Relaxed structures from a DFT study of gaseous BMe3(PH3); name: trimethyl(phosphine)boron

They can include metastable forms and fragments. An ion may have rearranged or come apart. Learned potentials proposed many of the starting structures.

The neutral form of BMe3(PH3) (1 B, 3 C, 12 H and 1 P atoms, singlet), relaxed in ωB97X-D3(BJ):
17
pbc="F F F"
B 0.03 -0.192 0.147
C -1.41 -0.94 0.113
H -1.348 -1.829 0.766
H -1.702 -1.309 -0.886
H -2.244 -0.329 0.501
C 0.408 0.473 1.579
H -0.385 1.116 2
H 1.344 1.059 1.571
H 0.561 -0.346 2.305
C 1.238 -1.027 -0.545
H 1.433 -1.921 0.075
H 1.005 -1.398 -1.559
H 2.193 -0.475 -0.601
P -0.219 1.391 -1.068
H 0.876 2.258 -1.253
H -0.562 1.141 -2.412
H -1.218 2.327 -0.733

The cation of BMe3(PH3) (1 B, 3 C, 12 H and 1 P atoms, charge +1, doublet), relaxed in ωB97X-D3(BJ):
17
pbc="F F F"
B -0.045 -0.277 -0.144
C -1.429 -0.954 0.164
H -1.323 -1.796 0.864
H -1.792 -1.39 -0.789
H -2.224 -0.288 0.532
C 0.433 0.553 1.697
H -0.464 1.144 1.908
H 1.36 1.087 1.463
H 0.536 -0.39 2.242
C 1.284 -1.039 -0.494
H 1.459 -1.885 0.19
H 1.145 -1.483 -1.5
H 2.198 -0.428 -0.539
P -0.237 1.426 -1.158
H 0.913 2.227 -1.229
H -0.572 1.197 -2.503
H -1.242 2.294 -0.705

The anion of BMe3(PH3) (1 B, 3 C, 12 H and 1 P atoms, charge -1, doublet), relaxed in ωB97X-D3(BJ):
17
pbc="F F F"
B 0.199 -0.108 0.19
C -0.28 -1.231 -0.896
H -0.115 -2.257 -0.503
H 0.275 -1.164 -1.852
H -1.357 -1.153 -1.14
C -0.692 -0.128 1.561
H -1.776 -0.025 1.364
H -0.558 -1.086 2.106
H -0.411 0.68 2.264
C 1.81 -0.14 0.473
H 2.408 -0.049 -0.455
H 2.107 -1.098 0.949
H 2.14 0.669 1.153
P -0.923 2.521 -1.373
H -2.1 1.827 -0.986
H -0.04 1.074 -0.369
H -0.687 1.669 -2.486
